Relaxed surfaces of RhAuCu6 (Cmmm)

Miller indices refer to the conventional cell with roughly a = 5.3 Å, b = 7.1 Å, c = 5.3 Å. A slab's termination, or an adsorbate's site, needn't be the most stable one. Unless it was free, the lattice is the bulk crystal's, which may come from another functional.

A (110) slab (2 Au, 12 Cu and 2 Rh atoms), relaxed in RPBE with the first 8 atoms held:
16
Lattice="4.5718 0 0 0 5.4136 0 0 0 20.8747" pbc="T T F"
Au 0.208 2.707 5.827
Cu 0.223 0 5.981
Cu 2.514 1.329 5.988
Cu 2.514 4.084 5.988
Rh 1.798 0 8.098
Cu 4.084 1.308 8.098
Cu 1.798 2.707 8.098
Cu 4.084 4.106 8.098
Cu 3.371 0 10.269
Cu 1.086 1.305 10.265
Au 3.368 2.707 10.286
Cu 1.086 4.109 10.265
Rh 0.371 0 12.375
Cu 0.429 2.707 12.432
Cu 2.647 1.308 12.468
Cu 2.647 4.105 12.468

A (110) slab with C added as an adsorbate (4 Au, 1 C, 24 Cu and 4 Rh atoms), relaxed in RPBE with the first 16 atoms held:
33
Lattice="4.5718 5.4136 0 -4.5718 5.4136 0 0 0 20.8747" pbc="T T F"
Au 0.208 2.707 5.827
Au 0.208 8.12 5.827
Cu -2.058 4.084 5.988
Cu 2.514 4.084 5.988
Cu -4.349 5.414 5.981
Cu 0.223 5.414 5.981
Cu -2.058 6.743 5.988
Cu 2.514 6.743 5.988
Cu -0.487 1.308 8.098
Cu 1.798 2.707 8.098
Cu -0.487 4.106 8.098
Rh -2.773 5.414 8.098
Rh 1.798 5.414 8.098
Cu -0.487 6.722 8.098
Cu 1.798 8.12 8.098
Cu -0.487 9.519 8.098
Cu 1.083 4.073 10.197
Cu 1.083 6.754 10.197
Au -1.191 2.705 10.298
Cu -3.481 4.133 10.286
Cu -1.147 5.414 10.264
Cu 3.301 5.414 10.305
Cu -3.481 6.694 10.286
Au -1.191 8.122 10.298
Cu 0.591 2.735 12.388
Cu -1.835 4.223 12.413
Rh 1.038 5.414 12.399
Cu -1.835 6.604 12.413
Cu 0.591 8.092 12.388
Rh -4.352 5.414 12.456
Cu 2.886 3.536 12.839
C 2.904 5.414 12.752
Cu 2.886 7.291 12.839

A (110) slab (4 Au, 24 Cu and 4 Rh atoms), relaxed in RPBE with the first 16 atoms held:
32
Lattice="4.5718 5.4136 0 -4.5718 5.4136 0 0 0 20.8747" pbc="T T F"
Au 0.208 2.707 5.827
Au 0.208 8.12 5.827
Cu -2.058 4.084 5.988
Cu 2.514 4.084 5.988
Cu -4.349 5.414 5.981
Cu 0.223 5.414 5.981
Cu -2.058 6.743 5.988
Cu 2.514 6.743 5.988
Cu -0.487 1.308 8.098
Cu 1.798 2.707 8.098
Cu -0.487 4.106 8.098
Rh -2.773 5.414 8.098
Rh 1.798 5.414 8.098
Cu -0.487 6.722 8.098
Cu 1.798 8.12 8.098
Cu -0.487 9.519 8.098
Cu 1.082 1.306 10.265
Au -1.209 2.707 10.286
Cu 1.082 4.108 10.265
Cu -1.206 5.414 10.269
Cu 3.366 5.414 10.268
Cu 1.082 6.719 10.265
Au -1.209 8.12 10.286
Cu 1.082 9.521 10.265
Cu 0.42 2.707 12.441
Rh -4.21 5.414 12.374
Rh 0.361 5.414 12.374
Cu 0.42 8.12 12.441
Cu -1.933 4.105 12.472
Cu 2.639 4.105 12.471
Cu -1.933 6.722 12.472
Cu 2.639 6.722 12.471
